Relaxed structures: Fm-3m LaMg3(111) on Im-3m W(111)

3 cells of LaMg3(111) on 4 of W(111), with [11-2] along [10-1]; the film is strained by −2.3% and −2.3% in the plane and +1.7% along its normal. The learned potential PET-MAD placed the film on the substrate, for up to three pairs of terminations. DFT then relaxed up to 6 Å on each side of the interface, with the rest of the substrate held and the rest of the film rigid, and the same atoms of each slab alone.

The interface (9 La, 27 Mg and 52 W atoms), relaxed in r2SCAN+rVV10:
88
Lattice="8.9346 0 0 -4.4673 7.7376 0 0 0 38.4" pbc="T T F"
W -2.229 3.865 7.166
W 2.238 3.865 7.166
W -4.463 7.734 7.166
W 0.005 7.734 7.166
W 2.24 1.286 7.896
W 6.708 1.286 7.896
W 0.007 5.154 7.896
W 4.474 5.154 7.896
W 0.004 2.573 8.683
W 4.471 2.573 8.683
W -2.229 6.442 8.683
W 2.238 6.442 8.683
W -2.23 3.867 9.653
W 2.238 3.867 9.653
W -4.463 7.735 9.653
W 0.004 7.735 9.653
W 2.237 1.288 10.569
W 6.704 1.288 10.569
W 0.003 5.157 10.569
W 4.47 5.157 10.569
W 0.002 2.579 11.479
W 4.469 2.579 11.479
W -2.232 6.447 11.479
W 2.235 6.447 11.479
W 0 0 12.402
W 4.467 0 12.402
W -2.234 3.869 12.402
W 2.234 3.869 12.402
W 2.237 1.287 13.328
W 6.705 1.287 13.33
W 0.001 5.157 13.319
W 4.471 5.156 13.329
W 0.003 2.574 14.215
W 4.471 2.577 14.221
W -2.23 6.446 14.213
W 2.239 6.448 14.215
W -2.226 3.871 15.132
W 2.228 3.872 15.121
W 0.001 7.73 15.129
W -4.461 7.733 15.153
W 2.25 1.277 16.049
W 4.48 5.148 16.048
W 6.709 1.286 16.052
W 0.012 5.152 16.053
W 4.47 2.573 16.936
W 0.011 2.538 16.972
W -2.25 6.448 16.984
W 2.265 6.473 16.971
W -2.162 3.886 17.719
W 2.186 3.891 17.685
W 0.015 7.657 17.716
W -4.44 7.724 17.823
La 6.582 1.418 19.41
La 4.417 4.928 19.433
La 2.454 1.339 19.459
Mg 0.112 3.419 19.834
Mg 1.471 6.095 19.828
Mg -1.548 5.932 19.861
Mg -4.439 7.726 21.579
Mg 4.51 2.586 22.071
Mg 0.05 5.156 22.186
Mg -1.413 2.589 22.544
Mg 2.993 5.182 22.559
Mg -1.444 7.712 22.572
La -2.954 5.171 23.731
La 6.016 0.037 23.76
La 1.55 2.562 23.751
Mg 0.043 0.002 25.023
Mg 4.51 2.582 25.023
Mg 0.043 5.161 25.023
Mg 3.02 0.001 26.065
Mg -1.447 2.58 26.065
Mg 3.02 5.159 26.065
Mg 6 0.005 27.015
Mg 1.533 2.584 27.015
Mg -2.934 5.163 27.015
La 0.04 0.007 28.286
La 4.507 2.586 28.286
La 0.04 5.165 28.286
Mg 3.019 0.001 29.891
Mg -1.449 2.58 29.891
Mg 3.019 5.159 29.891
Mg 5.996 0 30.113
Mg 1.529 2.579 30.113
Mg -2.939 5.158 30.113
Mg 0.036 0.001 31.373
Mg 4.504 2.58 31.373
Mg 0.036 5.159 31.373

The strained slab of Fm-3m LaMg3(111) alone (9 La and 27 Mg atoms), relaxed in r2SCAN+rVV10:
36
Lattice="8.9346 0 0 -4.4673 7.7376 0 0 0 25.6" pbc="T T F"
La -1.511 2.643 6.822
La 2.962 5.083 6.83
La -1.38 7.728 6.824
Mg 1.478 2.513 8.052
Mg -2.988 5.19 8.059
Mg 1.564 7.721 8.06
Mg 0.03 0.003 9.041
Mg 4.497 2.587 9.02
Mg 0.033 5.165 9.021
Mg 3.011 0.017 10.059
Mg -1.449 2.591 10.057
Mg 3.02 5.181 10.056
La 5.988 0.02 11.236
La 1.535 2.61 11.238
La -2.933 5.171 11.236
Mg 0.031 0.003 12.421
Mg 4.498 2.582 12.421
Mg 0.031 5.161 12.421
Mg 3.008 0.002 13.463
Mg -1.46 2.581 13.463
Mg 3.008 5.16 13.463
Mg 5.988 0.005 14.412
Mg 1.521 2.584 14.412
Mg -2.946 5.164 14.412
La 0.028 0.007 15.683
La 4.495 2.587 15.683
La 0.028 5.166 15.683
Mg 3.006 0.001 17.288
Mg -1.461 2.58 17.288
Mg 3.006 5.16 17.288
Mg 5.984 0 17.51
Mg 1.516 2.579 17.51
Mg -2.951 5.159 17.51
Mg 0.024 0.001 18.771
Mg 4.491 2.581 18.771
Mg 0.024 5.16 18.771

The interface (9 La, 27 Mg and 52 W atoms), relaxed in r2SCAN+rVV10:
88
Lattice="8.9346 0 0 -4.4673 7.7376 0 0 0 38.4" pbc="T T F"
W -2.229 3.865 7.466
W 2.238 3.865 7.466
W -4.463 7.734 7.466
W 0.005 7.734 7.466
W 2.24 1.286 8.196
W 6.708 1.286 8.196
W 0.007 5.154 8.196
W 4.474 5.154 8.196
W 0.004 2.573 8.984
W 4.471 2.573 8.984
W -2.229 6.442 8.984
W 2.238 6.442 8.984
W -2.23 3.867 9.954
W 2.238 3.867 9.954
W -4.463 7.735 9.954
W 0.004 7.735 9.954
W 2.237 1.288 10.869
W 6.704 1.288 10.869
W 0.003 5.157 10.869
W 4.47 5.157 10.869
W 0.002 2.579 11.78
W 4.469 2.579 11.78
W -2.232 6.447 11.78
W 2.235 6.447 11.78
W 0 0 12.702
W 4.467 0 12.702
W -2.234 3.869 12.702
W 2.234 3.869 12.702
W 2.241 1.29 13.63
W 6.7 1.284 13.607
W 0.006 5.155 13.639
W 4.47 5.156 13.628
W 0.015 2.585 14.521
W 4.46 2.582 14.526
W 2.229 6.435 14.527
W -2.224 6.453 14.527
W 6.699 3.866 15.418
W 4.464 7.73 15.404
W 2.251 3.872 15.473
W 0 7.736 15.46
W 6.683 1.277 16.254
W 2.265 1.302 16.359
W 0.01 5.149 16.38
W 4.484 5.163 16.362
W 0.048 2.574 17.228
W 4.453 2.562 17.348
W 2.22 6.44 17.285
W -2.228 6.465 17.252
W 4.472 7.706 17.946
W 6.635 3.909 17.966
W 2.314 3.924 18.137
W -0.037 7.734 18.106
Mg 6.918 1.396 18.941
Mg 1.979 1.303 19.371
La -0.284 4.384 19.847
La 4.954 5.708 19.954
Mg 1.87 6.722 20.092
La 4.75 2.143 20.745
Mg 8.076 1.207 21.572
Mg 2.506 4.182 21.578
Mg -1.114 7.06 21.576
Mg 1.803 1.585 22.907
Mg 6.23 4.167 22.95
Mg 1.674 6.818 22.996
Mg 0.201 4.146 23.517
Mg 4.698 6.721 23.471
Mg 4.689 1.57 23.903
La 7.671 1.569 24.922
La 3.204 4.148 24.922
La -1.263 6.728 24.922
Mg 1.716 1.569 26.072
Mg 6.183 4.148 26.072
Mg 1.716 6.727 26.072
Mg 4.692 1.565 27.107
Mg 0.224 4.145 27.107
Mg 4.691 6.724 27.107
Mg 7.669 1.57 28.065
Mg 3.201 4.149 28.065
Mg -1.266 6.728 28.065
La 1.71 1.57 29.334
La 6.178 4.149 29.334
La 1.71 6.728 29.334
Mg 4.689 1.566 30.549
Mg 0.222 4.146 30.549
Mg 4.689 6.725 30.549
Mg 7.664 1.566 31.09
Mg 3.197 4.145 31.09
Mg -1.27 6.724 31.09

The strained slab of Fm-3m LaMg3(111) alone (9 La and 27 Mg atoms), relaxed in r2SCAN+rVV10:
36
Lattice="8.9346 0 0 -4.4673 7.7376 0 0 0 25.6" pbc="T T F"
Mg 7.884 1.278 6.485
Mg 1.802 1.566 7.635
Mg 1.701 6.715 7.653
La 5.04 2.038 8.21
La 4.945 6.373 8.226
La -0.23 4.074 8.275
Mg 2.88 4.178 9.495
Mg -1.027 7.075 9.466
Mg 7.868 1.273 9.613
Mg 1.734 1.608 10.727
Mg 6.198 4.196 10.705
Mg 1.744 6.751 10.74
Mg 4.729 1.615 11.538
Mg 0.243 4.18 11.567
Mg 4.711 6.767 11.567
La 7.695 1.615 12.804
La 3.228 4.194 12.804
La -1.239 6.773 12.804
Mg 1.74 1.614 13.954
Mg 6.207 4.194 13.954
Mg 1.74 6.773 13.954
Mg 4.715 1.611 14.989
Mg 0.248 4.19 14.989
Mg 4.715 6.769 14.989
Mg 7.693 1.615 15.947
Mg 3.225 4.194 15.947
Mg -1.242 6.774 15.947
La 1.734 1.615 17.216
La 6.201 4.195 17.216
La 1.734 6.774 17.216
Mg 4.713 1.612 18.431
Mg 0.246 4.191 18.431
Mg 4.713 6.77 18.431
Mg 7.688 1.612 18.973
Mg 3.221 4.191 18.973
Mg -1.246 6.77 18.973

The interface (9 La, 27 Mg and 52 W atoms), relaxed in r2SCAN+rVV10:
88
Lattice="8.9346 0 0 -4.4673 7.7376 0 0 0 38.4" pbc="T T F"
W -2.229 3.865 7.413
W 2.238 3.865 7.413
W -4.463 7.734 7.413
W 0.005 7.734 7.413
W 2.24 1.286 8.144
W 6.708 1.286 8.144
W 0.007 5.154 8.144
W 4.474 5.154 8.144
W 0.004 2.573 8.931
W 4.471 2.573 8.931
W -2.229 6.442 8.931
W 2.238 6.442 8.931
W -2.23 3.867 9.901
W 2.238 3.867 9.901
W -4.463 7.735 9.901
W 0.004 7.735 9.901
W 2.237 1.288 10.817
W 6.704 1.288 10.817
W 0.003 5.157 10.817
W 4.47 5.157 10.817
W 0.002 2.579 11.727
W 4.469 2.579 11.727
W -2.232 6.447 11.727
W 2.235 6.447 11.727
W 0 0 12.65
W 4.467 0 12.65
W -2.234 3.869 12.65
W 2.234 3.869 12.65
W 2.237 1.289 13.573
W 6.701 1.289 13.57
W 0.003 5.159 13.575
W 4.469 5.158 13.573
W 0.003 2.583 14.466
W 4.466 2.582 14.473
W -2.234 6.448 14.475
W 2.231 6.448 14.469
W 4.469 0.002 15.405
W -2.234 3.869 15.399
W 2.24 3.871 15.406
W -4.467 7.736 15.385
W 2.241 1.286 16.267
W 6.705 1.284 16.255
W -0.002 5.158 16.263
W 4.476 5.159 16.267
W 0.007 2.598 17.214
W 4.47 2.587 17.248
W -2.228 6.44 17.282
W 2.225 6.433 17.253
W 0.023 0.034 17.945
W 4.47 0.017 18.006
W 6.708 3.821 18.009
W 2.232 3.902 18.043
Mg 6.721 1.126 19.077
Mg 2.293 1.364 19.087
Mg -0.138 5.25 19.064
Mg 4.569 5.237 19.069
Mg -0.18 2.713 20.113
Mg 4.811 2.76 20.211
Mg 2.177 6.077 20.303
Mg -3.912 7.634 20.742
Mg 4.056 0.093 21.106
La -2.079 5.143 21.784
La 2.242 3.08 22.224
La 6.956 0.81 22.458
Mg 0.852 5.832 23.387
Mg 1.105 0.279 23.536
Mg 5.145 3.099 23.535
Mg 3.885 0.536 24.513
Mg -0.582 3.115 24.513
Mg 3.885 5.694 24.513
Mg 6.863 0.537 25.556
Mg 2.396 3.116 25.556
Mg -2.071 5.695 25.556
La 0.905 0.539 26.655
La 5.372 3.118 26.655
La 0.905 5.697 26.655
Mg 3.884 0.538 27.877
Mg -0.583 3.117 27.877
Mg 3.884 5.696 27.877
Mg 6.856 0.535 28.883
Mg 2.389 3.114 28.883
Mg -2.079 5.694 28.883
Mg 0.898 0.538 29.807
Mg 5.365 3.117 29.807
Mg 0.898 5.696 29.807
La 3.873 0.538 31.102
La -0.595 3.117 31.102
La 3.873 5.697 31.102

The strained slab of Fm-3m LaMg3(111) alone (9 La and 27 Mg atoms), relaxed in r2SCAN+rVV10:
36
Lattice="8.9346 0 0 -4.4673 7.7376 0 0 0 25.6" pbc="T T F"
Mg 6.874 0.584 6.864
Mg 2.404 3.162 6.864
Mg -2.061 5.739 6.864
Mg 0.923 0.594 8.063
Mg 5.391 3.173 8.063
Mg 0.923 5.752 8.063
Mg 3.903 0.596 8.311
Mg -0.564 3.176 8.326
Mg 3.903 5.755 8.316
La 6.881 0.598 9.923
La 2.418 3.178 9.923
La -2.053 5.761 9.923
Mg 0.915 0.586 11.155
Mg 5.387 3.165 11.155
Mg 0.917 5.74 11.155
Mg 3.898 0.589 12.169
Mg -0.569 3.168 12.169
Mg 3.899 5.747 12.169
Mg 6.876 0.59 13.211
Mg 2.409 3.169 13.211
Mg -2.058 5.748 13.211
La 0.918 0.592 14.311
La 5.385 3.171 14.311
La 0.918 5.75 14.311
Mg 3.897 0.591 15.533
Mg -0.57 3.17 15.533
Mg 3.897 5.749 15.533
Mg 6.869 0.588 16.538
Mg 2.402 3.167 16.538
Mg -2.066 5.747 16.538
Mg 0.911 0.591 17.462
Mg 5.378 3.17 17.462
Mg 0.911 5.749 17.462
La 3.886 0.591 18.758
La -0.582 3.17 18.758
La 3.886 5.75 18.758
